Relaxed surfaces of Ti2Sc6O13 (Amm2)

Miller indices refer to the conventional cell with roughly a = 13.0 Å, b = 3.9 Å, c = 10.2 Å. A slab's termination, or an adsorbate's site, needn't be the most stable one. Unless it was free, the lattice is the bulk crystal's, which may come from another functional.

A (011) slab (39 O, 18 Sc and 6 Ti atoms), relaxed in LDA with the first 21 atoms held:
63
Lattice="5.3923 0 0 0 13.3278 0 0 0 24.3943" pbc="T T F"
O 4.816 6.664 11.047
O 5.167 3.275 11.182
O 5.167 10.053 11.182
O 0.161 0 11.329
Sc 0.826 5.003 11.583
Sc 0.826 8.325 11.583
Sc 1.279 1.862 11.757
Sc 1.279 11.466 11.757
O 2.177 3.715 12.1
O 2.101 6.664 12.071
O 2.177 9.612 12.1
O 3.066 1.267 12.44
O 3.066 12.061 12.44
Ti 3.787 6.664 12.715
Sc 3.912 3.078 12.763
Sc 3.912 10.25 12.763
Ti 4.337 0 12.926
O 4.799 5.115 13.102
O 4.799 8.212 13.102
O 0.046 1.649 13.347
O 0.046 11.679 13.347
O 1.272 3.286 7.583
O 0.978 6.664 7.571
O 1.272 10.042 7.583
O 1.713 0 7.905
Sc 2.185 4.991 8.041
Sc 2.185 8.336 8.041
Sc 2.612 1.886 8.22
Sc 2.612 11.441 8.22
O 3.575 6.664 8.363
O 3.597 3.736 8.522
O 3.597 9.592 8.522
O 4.508 1.279 8.716
O 4.508 12.049 8.716
Ti 5.243 6.664 9.031
Sc 5.337 3.098 9.113
Sc 5.337 10.23 9.113
Ti 0.37 0 9.231
O 0.835 5.087 9.538
O 0.835 8.241 9.538
O 1.464 1.702 9.778
O 1.464 11.626 9.778
O 3.419 6.664 14.625
O 3.73 3.262 14.809
O 3.73 10.065 14.809
O 4.163 0 14.884
Sc 4.778 4.995 15.239
Sc 4.778 8.333 15.239
Sc 5.268 1.865 15.394
Sc 5.268 11.463 15.394
O 0.622 6.664 15.736
O 0.727 3.704 15.831
O 0.727 9.624 15.831
O 1.628 1.27 16.047
O 1.628 12.058 16.047
Ti 2.407 6.664 16.134
Ti 3.049 0 16.333
Sc 2.549 3.049 16.348
Sc 2.549 10.278 16.348
O 3.197 5.122 16.685
O 3.197 8.206 16.685
O 3.913 1.569 16.946
O 3.913 11.759 16.946

A (010) slab (78 O, 36 Sc and 12 Ti atoms), relaxed in LDA:
126
Lattice="10.0735 0 0 0 13.3278 0 0 0 24.5281" pbc="T T F"
O 0.468 3.721 7.292
O 0.58 6.664 7.303
O 0.468 9.606 7.292
O 9.704 1.282 7.368
O 7.227 1.538 7.424
O 3.002 3.303 7.449
O 7.939 5.116 7.39
O 7.939 8.211 7.39
O 3.002 10.025 7.449
O 7.227 11.789 7.424
O 9.704 12.046 7.368
Sc 1.532 1.88 7.52
Sc 8.696 3.049 7.464
Sc 1.964 4.979 7.506
O 3.274 6.664 7.505
Sc 1.964 8.349 7.506
Sc 8.696 10.279 7.464
Sc 1.532 11.448 7.52
O 2.476 0 7.566
Ti 8.877 6.664 7.627
Ti 8.301 0 7.708
Ti 3.188 0 9.302
O 4.557 1.271 9.325
Sc 6.482 1.854 9.307
Sc 3.675 3.102 9.344
O 8.137 3.253 9.33
O 5.563 3.702 9.307
Sc 6.993 5.011 9.279
Ti 3.781 6.664 9.258
O 5.616 6.664 9.286
Sc 6.993 8.317 9.279
O 5.563 9.626 9.307
O 8.137 10.075 9.33
Sc 3.675 10.226 9.344
Sc 6.482 11.473 9.307
O 4.557 12.057 9.325
O 2.005 1.717 9.404
O 2.683 5.102 9.4
O 8.503 6.664 9.411
O 2.683 8.226 9.4
O 2.005 11.611 9.404
O 7.776 0 9.462
O 2.603 0 11.286
O 7.058 1.66 11.267
Sc 1.439 1.889 11.336
Sc 8.689 3.084 11.296
O 3.064 3.285 11.311
O 0.473 3.723 11.301
Sc 1.926 5.006 11.33
O 7.736 5.111 11.261
O 0.558 6.664 11.33
O 3.411 6.664 11.306
O 7.736 8.216 11.261
Sc 1.926 8.322 11.33
O 0.473 9.605 11.301
O 3.064 10.043 11.311
Sc 8.689 10.243 11.296
Sc 1.439 11.438 11.336
O 7.058 11.667 11.267
Ti 8.262 0 11.417
O 9.604 1.274 11.371
Ti 8.827 6.664 11.383
O 9.604 12.054 11.371
Ti 3.226 0 13.111
Ti 3.79 6.664 13.145
O 7.64 0 13.242
O 4.568 1.274 13.157
Sc 6.476 1.889 13.192
Sc 3.652 3.084 13.232
O 8.1 3.285 13.217
O 5.51 3.723 13.227
Sc 6.963 5.006 13.198
O 5.595 6.664 13.199
O 8.447 6.664 13.222
Sc 6.963 8.322 13.198
O 5.51 9.605 13.227
O 8.1 10.043 13.217
Sc 3.652 10.243 13.232
Sc 6.476 11.438 13.192
O 4.568 12.054 13.157
O 2.021 1.66 13.261
O 2.699 5.111 13.267
O 2.699 8.216 13.267
O 2.021 11.667 13.261
O 2.739 0 15.066
O 7.042 1.717 15.125
O 7.719 5.102 15.128
O 3.467 6.664 15.117
O 7.719 8.226 15.128
O 7.042 11.611 15.125
Ti 8.225 0 15.226
O 9.594 1.271 15.203
Sc 1.446 1.854 15.221
Sc 8.712 3.102 15.184
O 3.101 3.253 15.199
O 0.527 3.702 15.221
Sc 1.957 5.011 15.249
O 0.579 6.664 15.242
Sc 1.957 8.317 15.249
O 0.527 9.626 15.221
O 3.101 10.075 15.199
Sc 8.712 10.226 15.184
Sc 1.446 11.473 15.221
O 9.594 12.057 15.203
Ti 8.818 6.664 15.271
Ti 3.265 0 16.82
Ti 3.84 6.664 16.902
O 7.513 0 16.962
Sc 6.568 1.88 17.008
Sc 7.001 4.979 17.022
O 8.311 6.664 17.023
Sc 7.001 8.349 17.022
Sc 6.568 11.448 17.008
O 2.191 1.538 17.105
Sc 3.659 3.049 17.064
O 8.039 3.303 17.079
O 2.902 5.116 17.138
O 2.902 8.211 17.138
O 8.039 10.025 17.079
Sc 3.659 10.279 17.064
O 2.191 11.789 17.105
O 4.667 1.282 17.16
O 5.505 3.721 17.236
O 5.617 6.664 17.225
O 5.505 9.606 17.236
O 4.667 12.046 17.16
